Relaxed structures from a DFT study of S substituting for Al at the Σ5 (310)[001] symmetric tilt grain boundary in L12 Al3Sc

They can include metastable forms and reference structures, such as a clean host or a free molecule. Learned potentials proposed many of the starting structures, and made any amorphous part.

A slab (Al131SSc44), relaxed in r2SCAN with the first 24 atoms held:
176
Lattice="8.1732 0 0 4.0866 12.923 0 0 0 42.1" pbc="T T F"
Al 3.065 2.261 19.645
Al 7.152 2.261 19.645
Al 3.065 8.894 19.55
Al 7.152 8.894 19.55
Sc 5.108 10.706 20.662
Sc 9.195 10.706 20.662
Al 7.152 12.741 20.888
Al 11.238 12.741 20.888
Sc 5.108 3.992 20.997
Sc 9.195 3.992 20.997
Al 3.065 6.126 21.046
Al 7.152 6.126 21.046
Al 3.065 8.679 22.084
Al 7.152 8.679 22.084
Al 3.065 2.187 22.296
Al 7.152 2.187 22.296
Al 5.108 6.667 22.637
Al 9.195 6.667 22.637
Al 1.022 0.276 22.675
Al 5.108 0.276 22.675
Al 3.065 4.716 23.289
Al 7.152 4.716 23.289
Sc 7.152 11.261 23.374
Sc 11.238 11.261 23.374
S 9.198 10.187 5.516
Al 5.109 6.807 6.475
Al 9.196 6.704 6.594
Sc 2.877 9.092 6.578
Sc 7.345 9.091 6.577
Al 5.109 4.346 7.48
Al 9.193 4.261 7.505
Al 5.111 10.94 7.559
Al 7.296 12.437 8.038
Al 11.099 12.437 8.039
Al 3.087 6.342 8.194
Al 7.134 6.341 8.194
Sc 1.025 1.573 8.56
Sc 5.108 1.669 8.624
Al 5.107 8.304 8.752
Al 9.194 8.258 8.83
Al 3.062 3.635 9.289
Al 7.153 3.635 9.289
Al 7.189 10.062 9.398
Al 11.206 10.064 9.4
Al 9.196 11.943 9.966
Sc 5.109 5.627 10.139
Sc 9.196 5.625 10.131
Al 5.111 12.001 10.052
Al 3.065 1.004 10.591
Al 7.154 1.005 10.591
Al 3.07 7.538 10.749
Al 7.15 7.538 10.75
Al 1.024 2.963 11.271
Al 5.111 2.972 11.286
Sc 5.11 9.434 11.445
Sc 9.196 9.427 11.479
Al 3.064 4.892 12.006
Al 7.155 4.891 12.006
Al 7.154 11.379 11.985
Al 11.237 11.378 11.986
Sc 1.024 0.388 12.615
Sc 5.11 0.383 12.593
Al 9.197 6.841 12.709
Al 5.11 6.852 12.705
Al 3.067 2.325 13.248
Al 7.151 2.325 13.249
Al 3.07 8.796 13.361
Al 7.146 8.796 13.361
Sc 5.109 4.256 13.959
Sc 9.196 4.252 13.963
Al 5.109 10.74 13.974
Al 9.197 10.743 13.977
Al 3.066 6.198 14.624
Al 7.153 6.198 14.624
Al 7.153 12.671 14.57
Al 11.239 12.671 14.57
Al 1.023 1.683 15.209
Al 5.109 1.681 15.204
Sc 5.109 8.146 15.296
Sc 9.196 8.147 15.291
Al 3.066 3.63 15.896
Al 7.152 3.629 15.895
Al 7.152 10.091 15.929
Al 11.241 10.091 15.929
Sc 5.109 12.044 16.533
Sc 9.196 12.043 16.532
Al 5.109 5.566 16.606
Al 9.195 5.566 16.606
Al 3.066 1.033 17.149
Al 7.151 1.033 17.149
Al 3.065 7.459 17.228
Al 7.153 7.459 17.229
Sc 1.022 2.965 17.763
Sc 5.109 2.966 17.763
Al 5.109 9.495 17.878
Al 9.195 9.495 17.878
Al 7.153 11.413 18.508
Al 11.24 11.413 18.508
Al 3.066 4.866 18.62
Al 7.152 4.866 18.62
Al 1.022 0.454 19.177
Al 5.109 0.454 19.177
Sc 5.109 6.91 19.226
Sc 9.195 6.909 19.227
Al 1.021 2.923 23.929
Al 5.107 2.923 23.929
Al 5.109 9.308 23.864
Al 9.196 9.308 23.864
Sc 3.065 7.354 24.644
Sc 7.151 7.353 24.644
Al 3.064 0.915 24.686
Al 7.151 0.915 24.686
Al 5.107 5.429 25.287
Al 9.194 5.429 25.287
Al 5.109 11.903 25.281
Al 9.196 11.904 25.281
Al 7.152 9.945 25.919
Al 11.238 9.945 25.919
Sc 3.063 3.515 25.958
Sc 7.15 3.515 25.958
Al 1.02 1.565 26.587
Al 5.107 1.564 26.587
Al 5.108 8.012 26.576
Al 9.195 8.012 26.575
Al 3.063 6.079 27.248
Al 7.15 6.079 27.248
Sc 7.152 12.541 27.221
Sc 11.238 12.541 27.221
Al 5.107 4.146 27.903
Al 9.193 4.146 27.903
Al 5.107 10.597 27.869
Al 9.194 10.597 27.869
Al 3.064 2.208 28.544
Al 7.15 2.208 28.544
Sc 3.065 8.655 28.533
Sc 7.151 8.655 28.533
Al 1.022 0.277 29.169
Al 5.108 0.277 29.169
Al 5.107 6.727 29.18
Al 9.194 6.727 29.18
Al 7.152 11.25 29.812
Al 11.238 11.25 29.812
Sc 3.064 4.791 29.867
Sc 7.151 4.791 29.867
Al 1.022 2.849 30.499
Al 5.108 2.849 30.499
Al 5.108 9.301 30.47
Al 9.194 9.301 30.47
Sc 3.065 0.907 31.114
Sc 7.151 0.907 31.114
Al 3.064 7.376 31.181
Al 7.151 7.376 31.181
Al 5.109 11.906 31.743
Al 9.195 11.906 31.743
Al 5.108 5.422 31.834
Al 9.195 5.422 31.834
Sc 7.152 9.973 32.369
Sc 11.239 9.973 32.369
Al 3.064 3.471 32.478
Al 7.151 3.471 32.478
Al 1.022 1.52 33.117
Al 5.108 1.52 33.117
Al 5.107 8.034 33.09
Al 9.193 8.034 33.09
Sc 3.064 6.075 33.779
Sc 7.151 6.075 33.779
Al 7.151 12.476 33.857
Al 11.238 12.476 33.857
Al 5.108 4.102 34.297
Al 9.194 4.102 34.297
Al 5.11 10.725 34.255
Al 9.197 10.725 34.255
Sc 3.064 2.188 35.085
Sc 7.151 2.188 35.085
Al 1.02 0.212 35.593
Al 5.106 0.212 35.593
